Relaxed point defects in Li2Si2O5 (Pbcn)

Each is one defect in a periodic cell, named by the atoms that it adds and removes. Nearby atoms may have rearranged, and its site needn't be the most stable one. Unless it was free, the lattice is the bulk crystal's, which may come from another functional.

One O vacancy (Li32O79Si32), relaxed in r2SCAN:
143
Lattice="5.6589 -9.5785 0 5.6589 9.5785 0 11.3178 0 14.6397" pbc="T T T"
Li 7.966 -1.447 0.726
Li 6.236 -8.636 0.773
Li 7.963 -6.232 0.774
Li 6.251 -3.849 0.815
Li 2.314 -1.509 0.757
Li 6.262 0.967 0.753
Li 7.994 3.376 0.809
Li 6.267 5.711 0.758
O 8.098 -3.375 0.948
O 6.126 -0.976 1
O 2.416 1.418 0.972
O 8.121 1.445 1.029
O 6.119 3.789 1.003
O 8.147 6.095 1.041
O 6.143 8.576 1
O 6.19 -5.739 1.285
O 9.354 -5.441 2.026
O 10.505 -3.062 2.014
O 3.693 -0.667 1.991
O 9.374 -0.654 2.004
O 4.82 1.732 2.028
Si 9.042 -3.825 2.136
O 4.868 -3.038 2.102
Si 3.369 0.943 2.144
O 10.537 1.727 2.148
Si 5.157 -1.416 2.173
Si 10.817 -1.45 2.159
Si 9.071 0.958 2.202
Si 5.14 3.342 2.166
O 9.455 4.121 2.301
Si 9.092 5.726 2.265
Si 10.92 3.322 2.482
O 8.48 -8.358 3.633
O 8.48 -3.457 3.605
O 11.318 -1.146 3.66
O 5.659 -1.041 3.66
O 8.497 1.22 3.686
O 5.659 3.652 3.66
O 8.496 6.121 3.715
Si 11.716 3.322 4.838
O 7.522 -5.458 5.018
Si 7.885 -3.852 5.055
Si 6.16 -1.416 5.147
Si 13.565 0.958 5.118
O 6.45 -3.038 5.218
Si 11.818 -1.45 5.161
Si 7.949 0.943 5.176
O 12.098 1.727 5.172
Si 6.177 3.342 5.153
Si 7.934 5.753 5.184
O 12.131 -3.062 5.306
O 7.625 -0.667 5.329
O 13.261 -0.654 5.316
O 6.497 1.732 5.292
O 7.623 4.138 5.294
O 10.787 3.84 6.035
O 10.858 -5.79 6.317
O 8.829 -3.484 6.279
O 10.834 -1.002 6.32
O 8.901 1.418 6.347
O 14.514 1.445 6.291
O 10.851 8.603 6.32
O 8.879 6.204 6.372
Li 8.983 -6.203 6.511
Li 10.741 0.943 6.547
Li 9.014 3.347 6.546
Li 10.726 5.73 6.505
Li 10.714 -8.611 6.567
Li 10.709 -3.868 6.562
Li 9.003 -1.509 6.562
Li 14.669 -1.447 6.593
Li 13.581 1.5 8.044
Li 11.846 3.862 7.95
Li 13.549 6.241 8.045
Li 11.845 -5.691 8.061
Li 13.564 -3.299 8.094
Li 11.851 -0.904 8.066
Li 7.921 1.506 8.075
Li 11.862 8.686 8.053
O 11.74 -8.545 8.314
O 13.683 -6.146 8.336
O 11.715 -3.767 8.309
O 8.049 -1.392 8.305
O 13.69 -1.367 8.34
O 11.74 1.03 8.302
O 13.692 3.442 8.281
O 11.7 5.777 8.287
O 16.126 -1.701 9.329
O 9.331 0.695 9.35
O 14.99 0.701 9.345
O 10.455 3.098 9.292
O 16.102 3.1 9.34
O 14.969 -4.085 9.381
O 10.46 -1.696 9.362
O 14.968 5.492 9.361
Si 14.665 -5.7 9.496
Si 10.768 -3.311 9.493
Si 16.432 -3.316 9.482
Si 9.004 -0.917 9.478
Si 14.677 -0.912 9.492
Si 10.78 1.49 9.478
Si 16.437 1.493 9.487
Si 14.646 3.878 9.47
O 14.193 -6.034 11.005
O 11.318 -3.623 10.98
O 16.977 -3.6 10.98
O 14.182 -1.218 10.996
O 11.318 1.226 10.98
O 16.977 1.199 10.98
O 14.101 3.545 10.955
O 14.112 8.361 10.964
Si 13.648 -5.7 12.489
Si 11.868 -3.311 12.466
Si 17.521 -3.316 12.477
Si 13.631 -0.917 12.481
Si 19.276 -0.912 12.468
Si 11.855 1.49 12.482
Si 17.516 1.493 12.473
Si 13.629 3.879 12.464
O 13.326 -4.086 12.599
O 12.175 -1.696 12.598
O 17.827 -1.701 12.631
O 13.304 0.695 12.61
O 18.963 0.701 12.615
O 17.851 3.1 12.619
O 13.325 5.493 12.579
O 12.18 3.098 12.667
O 20.263 -1.367 13.619
O 16.555 1.034 13.646
O 14.612 3.433 13.623
O 16.554 -8.549 13.657
O 14.603 -6.136 13.679
O 16.594 -3.801 13.672
O 14.587 -1.392 13.654
O 16.58 5.811 13.651
Li 14.745 -3.338 13.915
Li 16.432 -0.893 13.906
Li 14.715 1.506 13.884
Li 20.372 1.5 13.915
Li 16.45 3.887 13.898
Li 14.73 6.279 13.866
Li 16.443 8.674 13.894
Li 16.449 -5.717 14.009
